Relaxed point defects in Sr2GeSiAs4 (C2/c)

Each is one defect in a periodic cell, named by the atoms that it adds and removes. Nearby atoms may have rearranged, and its site needn't be the most stable one. Unless it was free, the lattice is the bulk crystal's, which may come from another functional.

One As vacancy (As31Ge8Si8Sr16, charge -3), loosely relaxed in r2SCAN:
63
Lattice="0 -10.7783 0 -10.9245 0 -0.0245 2.6902 0 -14.2175" pbc="T T T"
As -5.842 -6.239 -13.468
As -3.702 -3.122 -13.359
As -0.438 -0.805 -13.398
As 1.809 -8.498 -13.321
Sr 1.798 -2.973 -12.805
Sr -3.664 -8.499 -12.73
Sr -0.501 -6.314 -12.514
Sr -5.993 -0.85 -12.539
Si 0.629 -10.027 -11.979
Si -4.837 -4.706 -12.036
Ge -1.987 -2.063 -11.914
Ge -7.522 -7.258 -11.808
As -6.462 -3.553 -10.755
As -5.909 -8.977 -10.666
As -0.93 -8.862 -10.699
As -3.461 -6.027 -10.673
As -0.433 -3.61 -10.67
As 2.005 -0.633 -10.67
As -3.453 -0.404 -10.702
Ge 0.685 -7.156 -9.545
Si -7.523 -10.051 -9.389
Ge -4.904 -2.036 -9.443
Si -2.052 -4.704 -9.344
Sr -6.443 -6.343 -8.897
Sr -0.902 -0.834 -8.836
Sr -3.207 -8.495 -8.61
Sr -8.704 -3.035 -8.555
As -8.737 -8.518 -8.059
As -3.183 -3.111 -8.02
As -0.986 -6.205 -7.896
As -6.458 -0.829 -7.95
As -5.025 -7.596 -6.31
As -7.326 -4.601 -6.301
As 0.373 -2.249 -6.273
As -1.914 -10.005 -6.248
Sr 0.415 -7.694 -5.617
Sr -5 -2.262 -5.596
Sr -7.31 -9.876 -5.431
Sr -1.888 -4.563 -5.377
Si -6.159 -6.096 -4.907
Si -0.715 -0.709 -4.873
Ge -3.451 -8.74 -4.685
Ge -8.906 -3.373 -4.724
As -10.236 -10.135 -3.592
As -7.66 -7.31 -3.565
As -4.781 -4.74 -3.566
As -7.215 -1.793 -3.564
As -4.874 -10.556 -3.535
As -1.75 -7.185 -3.507
As 0.6 -5.185 -3.534
As -2.195 -1.922 -3.514
Ge -6.159 -8.846 -2.298
Ge -0.681 -3.476 -2.285
Si -8.818 -0.699 -2.287
Si -3.373 -6.093 -2.247
Sr -2.261 -9.86 -1.787
Sr -7.704 -4.526 -1.826
Sr -10.044 -7.647 -1.499
Sr -4.598 -2.24 -1.512
As -4.488 -7.677 -0.893
As -9.909 -2.303 -0.933
As -7.823 -9.919 -0.831
As -2.358 -4.529 -0.798

One As vacancy (As31Ge8Si8Sr16, charge +1), loosely relaxed in r2SCAN:
63
Lattice="0 -10.7783 0 -10.9245 0 -0.0245 2.6902 0 -14.2175" pbc="T T T"
As -5.977 -6.227 -13.352
As -0.464 -0.834 -13.403
As 1.702 -8.443 -13.349
As -3.732 -3.122 -13.349
Sr 1.802 -3.041 -12.794
Sr -3.682 -8.537 -12.725
Sr -0.633 -6.219 -12.53
Sr -6.03 -0.868 -12.541
Si 0.639 -10.082 -12.001
Si -4.825 -4.703 -11.974
Ge -7.616 -7.393 -11.889
Ge -2.035 -2.038 -11.936
As -6.064 -8.864 -10.663
As -0.857 -8.852 -10.705
As -3.446 -6.074 -10.672
As -6.431 -3.547 -10.701
As -0.493 -3.521 -10.67
As 2.017 -0.677 -10.697
As -3.445 -0.415 -10.682
Ge 0.798 -7.342 -9.542
Si -7.552 -10.107 -9.38
Si -2.053 -4.695 -9.392
Ge -4.871 -2.063 -9.412
Sr -6.354 -6.279 -8.824
Sr -0.894 -0.877 -8.826
Sr -3.103 -8.427 -8.599
Sr -8.671 -2.996 -8.552
As -8.72 -8.594 -8.009
As -0.702 -6.053 -8.012
As -3.228 -3.213 -7.987
As -6.355 -0.759 -7.951
As -1.872 -10.02 -6.281
As -5.008 -7.587 -6.276
As -7.298 -4.602 -6.318
As 0.377 -2.24 -6.244
Sr 0.441 -7.666 -5.605
Sr -4.972 -2.245 -5.599
Sr -7.333 -9.902 -5.392
Sr -1.902 -4.557 -5.393
Si -6.145 -6.063 -4.871
Ge -8.894 -3.408 -4.865
Ge -3.419 -8.776 -4.831
Si -0.706 -0.692 -4.838
As -4.746 -10.389 -3.554
As -10.252 -10.102 -3.573
As -7.662 -7.275 -3.559
As -1.931 -7.324 -3.553
As -10.208 -5.028 -3.579
As -7.398 -1.947 -3.607
As -4.795 -4.707 -3.539
As -2.217 -1.909 -3.53
Ge -6.153 -8.776 -2.306
Ge -0.689 -3.406 -2.304
Si -8.884 -0.715 -2.287
Si -3.436 -6.099 -2.241
Sr -2.198 -9.948 -1.709
Sr -7.682 -4.541 -1.713
Sr -10.028 -7.647 -1.535
Sr -4.621 -2.225 -1.524
As -7.764 -9.978 -0.871
As -9.963 -2.275 -0.889
As -4.513 -7.673 -0.844
As -2.315 -4.562 -0.841

One As vacancy (As31Ge8Si8Sr16, charge -1), relaxed in r2SCAN:
63
Lattice="0 -10.7783 0 -10.9245 0 -0.0245 2.6902 0 -14.2175" pbc="T T T"
As -5.867 -6.242 -13.439
As -0.434 -0.831 -13.375
As 1.816 -8.498 -13.313
As -3.701 -3.108 -13.347
Sr 1.798 -3.008 -12.764
Sr -3.683 -8.509 -12.703
Sr -0.499 -6.316 -12.48
Sr -6.003 -0.841 -12.512
Si 0.638 -10.035 -11.973
Si -4.832 -4.705 -12.029
Ge -1.994 -2.065 -11.899
Ge -7.544 -7.265 -11.789
As -5.921 -8.98 -10.659
As -0.926 -8.88 -10.696
As -3.452 -6.03 -10.676
As -6.45 -3.552 -10.748
As -0.45 -3.612 -10.657
As 2.012 -0.635 -10.662
As -3.455 -0.419 -10.683
Ge 0.683 -7.171 -9.529
Si -7.523 -10.053 -9.375
Ge -4.903 -2.045 -9.426
Si -2.061 -4.709 -9.332
Sr -6.425 -6.342 -8.952
Sr -0.89 -0.852 -8.881
Sr -3.191 -8.482 -8.654
Sr -8.694 -3.022 -8.596
As -8.723 -8.516 -8.044
As -3.201 -3.139 -8.001
As -0.979 -6.191 -7.876
As -6.45 -0.823 -7.934
As -1.849 -10.008 -6.29
As -5.058 -7.618 -6.29
As -7.285 -4.61 -6.341
As 0.369 -2.247 -6.249
Sr 0.452 -7.655 -5.642
Sr -4.977 -2.238 -5.62
Sr -7.365 -9.895 -5.43
Sr -1.924 -4.563 -5.38
Ge -3.42 -8.772 -4.853
Si -6.164 -6.082 -4.88
Ge -8.883 -3.41 -4.879
Si -0.709 -0.69 -4.842
As -4.737 -10.395 -3.567
As -7.68 -7.285 -3.56
As -1.926 -7.328 -3.563
As -10.195 -5.027 -3.581
As -4.799 -4.715 -3.557
As -7.394 -1.941 -3.616
As 0.667 -10.097 -3.547
As -2.215 -1.891 -3.512
Ge -6.146 -8.775 -2.321
Si -3.432 -6.102 -2.252
Ge -0.676 -3.404 -2.305
Si -8.883 -0.712 -2.292
Sr -2.21 -9.895 -1.66
Sr -7.65 -4.564 -1.701
Sr -10.035 -7.639 -1.472
Sr -4.598 -2.224 -1.491
As -7.756 -9.97 -0.885
As -9.934 -2.292 -0.889
As -4.511 -7.662 -0.849
As -2.312 -4.563 -0.846

One Sr vacancy (As32Ge8Si8Sr15, charge -2), relaxed in r2SCAN:
63
Lattice="0 -10.7783 0 -10.9245 0 -0.0245 2.6902 0 -14.2175" pbc="T T T"
As 1.769 -8.541 -13.361
As -6.506 -5.669 -13.365
As -3.745 -3.069 -13.406
As -0.34 -0.925 -13.328
Sr 1.955 -3.327 -12.708
Sr -5.93 -0.696 -12.553
Sr -0.734 -6.403 -12.507
Si -4.853 -4.623 -12.003
Si 0.701 -10.094 -11.943
Ge -7.582 -7.351 -11.918
Ge -2.072 -2.016 -11.931
As -5.968 -8.838 -10.766
As -3.49 -6.087 -10.764
As -0.556 -3.549 -10.714
As -8.834 -0.677 -10.684
As -3.467 -0.387 -10.675
As -0.785 -8.903 -10.586
As 1.883 -5.818 -10.611
As -6.248 -3.371 -10.622
Si -7.486 -10.016 -9.405
Si -2.132 -4.725 -9.412
Ge 0.646 -7.445 -9.291
Ge -4.74 -1.974 -9.346
Sr -6.319 -6.209 -8.929
Sr -0.886 -0.898 -8.881
Sr -3.287 -8.559 -8.829
Sr -8.662 -3.101 -8.662
As -8.557 -8.511 -7.914
As -1.045 -6.235 -7.938
As -3.15 -3.199 -7.919
As -6.336 -0.708 -7.948
As -1.834 -10.019 -6.32
As -5.073 -7.689 -6.338
As -7.307 -4.613 -6.335
As 0.425 -2.255 -6.247
Sr 0.451 -7.671 -5.598
Sr -4.972 -2.234 -5.636
Sr -7.375 -9.979 -5.361
Sr -1.849 -4.531 -5.331
Ge -3.4 -8.768 -4.894
Si -6.135 -6.105 -4.94
Si -0.699 -0.702 -4.851
Ge -8.867 -3.427 -4.841
As -4.767 -4.702 -3.661
As -4.71 -10.388 -3.592
As -7.682 -7.304 -3.636
As -1.923 -7.328 -3.579
As -7.366 -1.976 -3.595
As 0.664 -10.12 -3.532
As -10.169 -5.052 -3.533
As -2.186 -1.884 -3.48
Ge -6.141 -8.77 -2.358
Si -3.477 -6.11 -2.299
Ge -0.648 -3.402 -2.256
Si -8.852 -0.719 -2.279
Sr -7.521 -4.672 -1.718
Sr -2.32 -9.8 -1.633
Sr -4.607 -2.187 -1.506
Sr -9.898 -7.742 -1.44
As -7.649 -10.008 -0.902
As -4.728 -7.49 -0.87
As -2.381 -4.557 -0.885
As -9.841 -2.346 -0.859

One Si vacancy (As32Ge8Si7Sr16, charge -2), loosely relaxed in r2SCAN:
63
Lattice="0 -10.7783 0 -10.9245 0 -0.0245 2.6902 0 -14.2175" pbc="T T T"
As 1.386 -8.188 -13.629
As -6.244 -5.903 -13.339
As -3.427 -3.528 -13.322
As -0.189 -1.062 -13.316
Sr -4.041 -8.352 -12.709
Sr -5.715 -1.127 -12.74
Sr 2.068 -3.356 -12.564
Sr -0.795 -6.096 -12.395
Si 0.705 -9.943 -12.171
Ge -7.806 -7.422 -12.086
Ge -1.987 -2.048 -11.919
Si -4.88 -4.694 -11.826
As -8.385 -0.26 -11.202
As -6.604 -9.246 -10.983
As -0.898 -8.898 -10.781
As -3.423 -0.399 -10.798
As 1.871 -5.922 -10.568
As -0.487 -3.472 -10.598
As -3.597 -6.121 -10.493
As -6.272 -3.346 -10.533
Ge 0.57 -7.619 -9.297
Si -2.063 -4.714 -9.276
Ge -4.676 -1.878 -9.292
Sr -0.726 -0.665 -8.88
Sr -6.932 -6.925 -8.665
Sr -3.448 -8.798 -8.603
Sr -8.1 -1.961 -8.482
As -1.107 -6.378 -7.958
As -9.063 -9.107 -7.932
As -3.002 -3.027 -7.939
As -5.706 -0.288 -7.824
As -7.291 -4.606 -6.356
As 0.372 -2.377 -6.364
As -1.727 -9.856 -6.263
As -4.843 -7.343 -6.235
Sr 0.496 -7.585 -5.632
Sr -4.936 -2.262 -5.592
Sr -7.27 -9.834 -5.458
Sr -2.036 -4.724 -5.405
Si -0.659 -0.737 -4.961
Ge -8.893 -3.416 -4.917
Ge -3.411 -8.795 -4.813
Si -6.137 -5.991 -4.817
As -10.218 -10.107 -3.701
As -2.223 -1.946 -3.673
As -10.224 -5.01 -3.596
As -7.403 -1.941 -3.644
As -4.749 -10.413 -3.541
As -1.934 -7.369 -3.487
As -7.647 -7.253 -3.541
As -4.824 -4.715 -3.366
Ge -0.728 -3.401 -2.361
Si -8.919 -0.7 -2.359
Ge -6.11 -8.756 -2.307
Si -3.43 -6.169 -2.134
Sr -2.082 -10.102 -1.757
Sr -7.781 -4.416 -1.699
Sr -10.052 -7.631 -1.573
Sr -4.565 -2.243 -1.465
As -7.764 -9.972 -0.947
As -10.204 -2.063 -0.933
As -2.278 -4.549 -0.826
As -4.454 -7.826 -0.736

One Si vacancy (As32Ge8Si7Sr16, charge -1, atomic moments summing to 0.5 μB), loosely relaxed in r2SCAN:
63
Lattice="0 -10.7783 0 -10.9245 0 -0.0245 2.6902 0 -14.2175" pbc="T T T"
As 1.367 -8.213 -13.622
As -6.255 -5.974 -13.312
As -3.47 -3.557 -13.331
As -0.223 -1.094 -13.321
Sr -5.741 -1.219 -12.753
Sr -4.043 -8.392 -12.691
Sr 2.026 -3.399 -12.584
Sr -0.822 -6.122 -12.42
Si 0.644 -9.963 -12.177
Ge -7.872 -7.439 -12.041
Ge -2.036 -2.073 -11.938
Si -4.896 -4.733 -11.83
As -8.438 -0.3 -11.241
As -3.486 -0.429 -10.813
As -6.809 -9.26 -10.72
As -0.913 -8.932 -10.735
As 1.826 -5.875 -10.589
As -0.542 -3.511 -10.623
As -3.626 -6.161 -10.484
As -6.299 -3.415 -10.496
Ge 0.578 -7.577 -9.338
Si -2.08 -4.754 -9.276
Ge -4.691 -1.929 -9.285
Sr -0.859 -0.803 -8.895
Sr -6.703 -6.402 -8.76
Sr -3.485 -8.838 -8.587
Sr -8.123 -1.921 -8.489
As -8.765 -8.947 -8.106
As -1.132 -6.437 -7.954
As -3.041 -3.087 -7.926
As -5.689 -0.332 -7.813
As 0.407 -2.352 -6.366
As -1.647 -9.824 -6.301
As -7.308 -4.585 -6.293
As -4.779 -7.279 -6.242
Sr 0.655 -7.514 -5.681
Sr -4.955 -2.299 -5.559
Sr -7.163 -9.789 -5.472
Sr -2.046 -4.759 -5.381
Si -0.638 -0.723 -4.976
Ge -8.897 -3.381 -4.876
Ge -3.336 -8.746 -4.83
Si -6.118 -5.996 -4.796
As -10.158 -10.078 -3.77
As -2.234 -1.944 -3.726
As -4.688 -10.388 -3.584
As -10.225 -4.983 -3.573
As -7.403 -1.944 -3.576
As -1.869 -7.371 -3.459
As -7.632 -7.263 -3.529
As -4.817 -4.726 -3.334
Ge -0.757 -3.371 -2.361
Si -8.936 -0.679 -2.353
Ge -6.08 -8.77 -2.307
Si -3.412 -6.189 -2.127
Sr -2 -10.171 -1.771
Sr -7.762 -4.473 -1.699
Sr -10.045 -7.667 -1.573
Sr -4.616 -2.207 -1.484
As -7.712 -10.023 -0.929
As -10.387 -1.884 -0.93
As -2.314 -4.524 -0.836
As -4.432 -7.861 -0.73

One Si vacancy (As32Ge8Si7Sr16, charge -3, atomic moments summing to 0.5 μB), relaxed in r2SCAN:
63
Lattice="0 -10.7783 0 -10.9245 0 -0.0245 2.6902 0 -14.2175" pbc="T T T"
As 1.561 -8.392 -13.525
As -6.264 -5.895 -13.355
As -3.625 -3.336 -13.375
As -0.354 -1.001 -13.415
Sr -3.981 -8.3 -12.731
Sr 1.982 -3.312 -12.557
Sr -5.926 -0.963 -12.548
Sr -0.665 -6.225 -12.437
Si 0.675 -10.079 -12.09
Ge -7.657 -7.498 -11.989
Ge -2.032 -2.084 -11.963
Si -4.878 -4.675 -11.874
As -8.676 -0.564 -11
As -6.269 -9.08 -10.82
As -0.909 -8.892 -10.77
As -3.412 -0.444 -10.783
As -0.525 -3.529 -10.673
As -3.555 -6.089 -10.552
As 1.882 -5.932 -10.623
As -6.262 -3.416 -10.475
Ge 0.598 -7.602 -9.302
Si -2.065 -4.714 -9.323
Ge -4.657 -1.919 -9.268
Sr -0.646 -0.707 -8.983
Sr -3.502 -8.804 -8.703
Sr -6.827 -6.715 -8.744
Sr -8.068 -2.066 -8.409
As -1.103 -6.354 -7.982
As -8.958 -9.002 -7.949
As -2.967 -3.053 -7.93
As -5.698 -0.322 -7.817
As -1.728 -9.866 -6.304
As -4.864 -7.371 -6.259
As -7.304 -4.585 -6.333
As 0.36 -2.354 -6.339
Sr 0.498 -7.584 -5.656
Sr -4.903 -2.256 -5.591
Sr -7.261 -9.805 -5.514
Sr -1.996 -4.69 -5.405
Ge -8.902 -3.396 -4.892
Si -0.677 -0.711 -4.946
Ge -3.401 -8.79 -4.849
Si -6.145 -6.008 -4.84
As -7.402 -1.912 -3.65
As -4.757 -10.397 -3.564
As 0.682 -10.106 -3.633
As -7.664 -7.258 -3.557
As -10.234 -5.007 -3.593
As -2.219 -1.917 -3.626
As -1.934 -7.358 -3.508
As -4.822 -4.707 -3.428
Ge -6.138 -8.761 -2.318
Ge -0.724 -3.39 -2.33
Si -8.921 -0.699 -2.331
Si -3.443 -6.148 -2.181
Sr -2.174 -10.028 -1.728
Sr -7.758 -4.457 -1.713
Sr -10.064 -7.629 -1.545
Sr -4.622 -2.243 -1.496
As -7.783 -9.957 -0.92
As -10.064 -2.196 -0.911
As -4.494 -7.765 -0.784
As -2.329 -4.54 -0.842

One Ge vacancy (As32Ge7Si8Sr16, charge -4), loosely relaxed in r2SCAN:
63
Lattice="0 -10.7783 0 -10.9245 0 -0.0245 2.6902 0 -14.2175" pbc="T T T"
As 1.89 -8.606 -13.399
As -5.872 -6.289 -13.353
As -3.792 -3.08 -13.359
As -0.567 -0.732 -13.349
Sr -3.564 -8.677 -12.905
Sr 1.703 -3.068 -12.836
Sr -0.543 -6.22 -12.649
Sr -6.073 -0.88 -12.607
Si 0.69 -10.064 -11.968
Si -4.792 -4.705 -11.966
Ge -7.526 -7.395 -11.921
Ge -2.146 -1.977 -11.892
As -5.995 -8.903 -10.699
As -0.811 -8.812 -10.691
As -3.409 -6.076 -10.67
As 1.965 -5.76 -10.699
As -6.332 -3.493 -10.655
As -0.576 -3.481 -10.688
As 2.007 -0.676 -10.627
As -3.552 -0.381 -10.597
Si -7.52 -10.08 -9.358
Ge 0.656 -7.366 -9.38
Si -2.069 -4.695 -9.343
Ge -4.876 -2.035 -9.336
Sr -6.331 -6.245 -8.864
Sr -0.9 -0.859 -8.828
Sr -3.154 -8.468 -8.644
Sr -8.801 -3.202 -8.641
As -8.644 -8.52 -7.969
As -0.84 -6.095 -7.895
As -3.181 -3.171 -7.93
As -6.53 -0.868 -7.904
As -4.98 -7.581 -6.378
As -7.03 -4.342 -6.429
As -1.893 -10.06 -6.313
As 0.328 -2.307 -6.2
Sr 0.325 -7.817 -5.513
Sr -4.742 -1.918 -5.484
Sr -7.372 -9.875 -5.223
Sr -1.824 -4.51 -5.172
Si -6.149 -6.029 -5.027
Ge -8.826 -3.519 -4.925
Ge -3.509 -8.798 -4.815
Si -0.758 -0.712 -4.794
As -7.878 -7.109 -3.929
As -4.757 -4.654 -3.694
As -9.918 -5.319 -3.622
As -7.425 -2.025 -3.634
As -10.203 -10.234 -3.527
As -4.952 -10.163 -3.511
As -2.014 -7.269 -3.535
As -2.242 -1.716 -3.327
Ge -0.663 -3.453 -2.407
Si -3.552 -6.011 -2.19
Si -8.849 -0.89 -2.158
Sr -7.379 -4.828 -1.781
Sr -2.684 -9.48 -1.579
Sr -4.829 -1.942 -1.61
Sr -9.491 -8.15 -1.475
As -7.441 -10.382 -0.888
As -2.417 -4.396 -0.922
As -9.916 -2.534 -0.868
As -4.916 -7.201 -0.815

One interstitial As atom (As33Ge8Si8Sr16, charge +1), loosely relaxed in r2SCAN:
65
Lattice="0 -10.7783 0 -10.9245 0 -0.0245 2.6902 0 -14.2175" pbc="T T T"
As -4.201 -1.107 -13.78
As -2.945 -4.112 -13.386
As -0.028 -1.094 -13.356
As 1.784 -8.667 -13.265
As -6.217 -5.99 -13.325
Sr -3.836 -8.265 -12.765
Sr 2.079 -3.537 -12.697
Sr -6.976 -0.269 -12.673
Sr -0.654 -6.247 -12.407
Ge -1.774 -2.305 -12.083
Si -4.737 -4.738 -11.953
Si 0.594 -10.151 -11.852
Ge -7.615 -7.373 -11.853
As -3.427 -0.501 -11.453
As -6.24 -3.287 -10.886
As -6.047 -8.837 -10.666
As -0.976 -8.916 -10.602
As 1.883 -5.841 -10.54
As -0.405 -3.559 -10.515
As -3.558 -6.117 -10.448
As 1.942 -0.639 -10.387
Ge -4.744 -1.85 -9.682
Si -7.516 -10 -9.251
Ge 0.551 -7.485 -9.269
Si -2.089 -4.685 -9.314
Sr -6.343 -6.145 -8.827
Sr -0.843 -0.87 -8.767
Sr -3.473 -8.696 -8.557
Sr -8.505 -3.04 -8.602
As -3.198 -2.962 -8.1
As -5.925 -0.465 -8.022
As -8.57 -8.423 -7.873
As -1.128 -6.31 -7.885
As -1.73 -9.897 -6.255
As -5.206 -7.695 -6.221
As -7.373 -4.645 -6.225
As 0.583 -2.064 -6.229
Sr -5.035 -2.296 -5.598
Sr 0.525 -7.53 -5.538
Sr -1.846 -4.463 -5.43
Sr -7.465 -10.015 -5.331
Ge -3.445 -8.77 -4.858
Si -6.199 -6.11 -4.789
Ge -8.87 -3.349 -4.79
Si -0.679 -0.645 -4.808
As -4.735 -10.432 -3.578
As -1.965 -7.302 -3.605
As -10.23 -4.955 -3.575
As -4.795 -4.713 -3.556
As -2.234 -1.893 -3.58
As -7.362 -1.92 -3.513
As 0.621 -10.038 -3.43
As -7.73 -7.292 -3.437
Ge -6.085 -8.769 -2.335
Si -3.452 -6.12 -2.255
Ge -0.708 -3.359 -2.291
Si -8.952 -0.735 -2.264
Sr -2.258 -9.923 -1.704
Sr -7.633 -4.514 -1.653
Sr -10.296 -7.405 -1.508
Sr -4.551 -2.241 -1.453
As -7.789 -9.922 -0.874
As -2.261 -4.644 -0.86
As -9.918 -2.344 -0.851
As -4.495 -7.7 -0.827

One interstitial As atom (As33Ge8Si8Sr16, charge -1), loosely relaxed in r2SCAN:
65
Lattice="0 -10.7783 0 -10.9245 0 -0.0245 2.6902 0 -14.2175" pbc="T T T"
As -4.963 -6.34 -13.618
As -7.31 -5.678 -13.519
As 1.545 -8.501 -13.359
As -3.002 -3.662 -13.335
As -0.531 -0.747 -13.322
Sr -3.357 -8.86 -12.677
Sr 1.841 -3.183 -12.695
Sr -6.081 -0.807 -12.532
Sr -0.721 -6.094 -12.423
Si -4.44 -4.795 -11.957
Si 0.597 -10.062 -11.927
Ge -7.894 -7.348 -11.905
Ge -1.927 -2.089 -11.867
As -6.061 -8.773 -10.917
As -6.205 -3.581 -10.909
As -8.853 -0.675 -10.744
As -3.478 -0.536 -10.74
As -0.882 -8.878 -10.544
As -0.418 -3.499 -10.46
As -3.375 -6.126 -10.397
As 1.8 -5.793 -10.444
Si -7.478 -10.028 -9.489
Ge -4.77 -2.145 -9.456
Ge 0.55 -7.442 -9.205
Si -1.993 -4.717 -9.164
Sr -6.382 -6.287 -8.925
Sr -0.805 -0.8 -8.834
Sr -8.499 -2.996 -8.66
Sr -3.475 -8.81 -8.627
As -6.181 -0.64 -8.058
As -8.642 -8.675 -7.954
As -3.1 -3.053 -7.886
As -1.125 -6.406 -7.75
As -1.647 -9.829 -6.286
As -4.894 -7.444 -6.263
As -7.367 -4.712 -6.301
As 0.359 -2.331 -6.318
Sr -5.037 -2.326 -5.615
Sr 0.675 -7.506 -5.514
Sr -7.228 -9.87 -5.409
Sr -1.949 -4.621 -5.302
Ge -8.916 -3.4 -4.894
Si -0.666 -0.703 -4.908
Ge -3.296 -8.69 -4.847
Si -6.124 -6.069 -4.817
As -10.179 -10.089 -3.67
As -7.404 -1.913 -3.686
As -4.635 -10.364 -3.648
As -2.213 -1.881 -3.586
As -7.617 -7.301 -3.512
As -1.829 -7.289 -3.486
As -10.185 -4.981 -3.526
As -4.828 -4.7 -3.441
Ge -6.023 -8.779 -2.318
Ge -0.7 -3.356 -2.298
Si -8.866 -0.7 -2.34
Si -3.4 -6.1 -2.192
Sr -2.053 -10.01 -1.749
Sr -7.749 -4.37 -1.706
Sr -4.713 -2.031 -1.536
Sr -9.808 -7.849 -1.386
As -7.499 -10.201 -0.915
As -2.466 -4.354 -0.883
As -10.064 -2.092 -0.88
As -4.31 -7.823 -0.834

One interstitial As atom (As33Ge8Si8Sr16, charge -3), loosely relaxed in r2SCAN:
65
Lattice="0 -10.7783 0 -10.9245 0 -0.0245 2.6902 0 -14.2175" pbc="T T T"
As 0.436 -0.823 -13.673
As -6.014 -6.109 -13.356
As -3.975 -3.089 -13.382
As -1.908 -0.234 -13.443
As 2.335 -8.911 -13.307
Sr -3.664 -8.503 -12.734
Sr 2.015 -3.368 -12.683
Sr -0.581 -6.238 -12.554
Sr -6.231 -0.669 -12.471
Si 0.947 -10.12 -11.956
Ge -7.427 -7.398 -11.87
Si -4.915 -4.644 -11.946
Ge -2.48 -1.952 -11.89
As -0.816 -8.943 -10.878
As -0.648 -3.361 -10.895
As -3.439 -6.031 -10.735
As 1.947 -5.846 -10.696
As -6.414 -3.467 -10.575
As -5.931 -8.845 -10.485
As -3.722 -0.38 -10.473
As -8.895 -0.696 -10.446
Si -2.067 -4.614 -9.479
Ge 0.634 -7.489 -9.448
Si -7.511 -10.073 -9.202
Ge -4.979 -2.026 -9.24
Sr -0.992 -0.87 -8.864
Sr -6.33 -6.156 -8.784
Sr -3.119 -8.377 -8.604
Sr -8.942 -3.346 -8.586
As -0.803 -6.025 -8.05
As -3.236 -3.234 -7.957
As -8.614 -8.414 -7.916
As -6.637 -0.974 -7.781
As -1.94 -10.007 -6.26
As -5.082 -7.654 -6.309
As 0.452 -2.127 -6.285
As -7.26 -4.471 -6.24
Sr 0.381 -7.679 -5.582
Sr -4.931 -2.188 -5.514
Sr -1.835 -4.468 -5.401
Sr -7.391 -9.928 -5.325
Si -6.17 -6.081 -4.909
Si -0.71 -0.682 -4.87
Ge -3.492 -8.728 -4.712
Ge -8.881 -3.273 -4.701
As -1.795 -7.101 -3.602
As 0.616 -5.109 -3.596
As -4.78 -4.716 -3.594
As -4.923 -10.537 -3.485
As 0.635 -10.104 -3.506
As -7.672 -7.273 -3.548
As -2.21 -1.9 -3.541
As -7.192 -1.73 -3.462
Ge -6.196 -8.817 -2.262
Si -3.387 -6.06 -2.281
Ge -0.662 -3.416 -2.304
Si -8.86 -0.668 -2.216
Sr -2.303 -9.758 -1.914
Sr -7.675 -4.492 -1.867
Sr -10.158 -7.47 -1.565
Sr -4.513 -2.301 -1.445
As -4.507 -7.603 -0.894
As -9.87 -2.367 -0.903
As -7.991 -9.735 -0.839
As -2.271 -4.588 -0.827

One interstitial Sr atom (As32Ge8Si8Sr17, charge +2), relaxed in r2SCAN:
65
Lattice="0 -10.7783 0 -10.9245 0 -0.0245 2.6902 0 -14.2175" pbc="T T T"
As -4.282 -2.525 -13.814
As -6.363 -5.8 -13.399
As 2.084 -8.809 -13.299
As -0.362 -1.003 -13.307
Ge -2.971 -0.226 -13.294
Sr -4.061 -7.992 -12.942
Sr 1.98 -3.389 -12.703
Sr -0.295 -6.6 -12.592
Sr -6.522 -0.505 -12.634
Si -4.928 -4.401 -12.126
Si 0.667 -10.159 -11.949
Ge -7.559 -7.368 -11.803
Sr -2.294 -2.76 -11.541
As -3.313 -5.803 -10.976
As -0.92 -8.948 -10.693
As -6.35 -3.447 -10.591
As 2.007 -0.778 -10.616
As -3.946 -0.152 -10.593
As -5.769 -9.076 -10.549
As 1.741 -5.731 -10.292
As 0.007 -3.984 -10.215
Si -7.512 -10.201 -9.316
Ge -4.932 -1.984 -9.297
Ge 0.503 -7.588 -9.24
Si -1.972 -4.89 -9.224
Sr -6.329 -6.282 -8.891
Sr -0.483 -0.603 -8.671
Sr -3.335 -8.739 -8.513
Sr -8.554 -3.123 -8.422
As -2.857 -2.906 -8.198
As -8.607 -8.621 -7.971
As -1.235 -6.578 -7.813
As -6.461 -0.836 -7.781
As -7.188 -4.701 -6.279
As -1.881 -10.161 -6.228
As -5.097 -7.718 -6.243
As 0.4 -2.305 -6.229
Sr -4.826 -2.247 -5.613
Sr 0.492 -7.775 -5.537
Sr -1.863 -4.633 -5.392
Sr -7.38 -10.021 -5.28
Ge -8.818 -3.441 -4.902
Ge -3.421 -8.859 -4.834
Si -6.162 -6.199 -4.812
Si -0.652 -0.767 -4.781
As -10.174 -5.067 -3.688
As -1.934 -7.419 -3.575
As -4.739 -4.806 -3.593
As -7.316 -2.02 -3.649
As -4.685 -10.483 -3.525
As -7.71 -7.384 -3.484
As -2.182 -2.004 -3.538
As -10.253 -10.167 -3.445
Ge -6.083 -8.846 -2.344
Si -3.417 -6.196 -2.262
Ge -0.645 -3.491 -2.315
Si -8.839 -0.869 -2.305
Sr -7.59 -4.629 -1.859
Sr -2.188 -10.029 -1.644
Sr -10.321 -7.388 -1.553
Sr -4.431 -2.454 -1.537
As -7.552 -10.199 -0.913
As -9.839 -2.483 -0.887
As -4.559 -7.682 -0.831
As -2.147 -4.811 -0.847
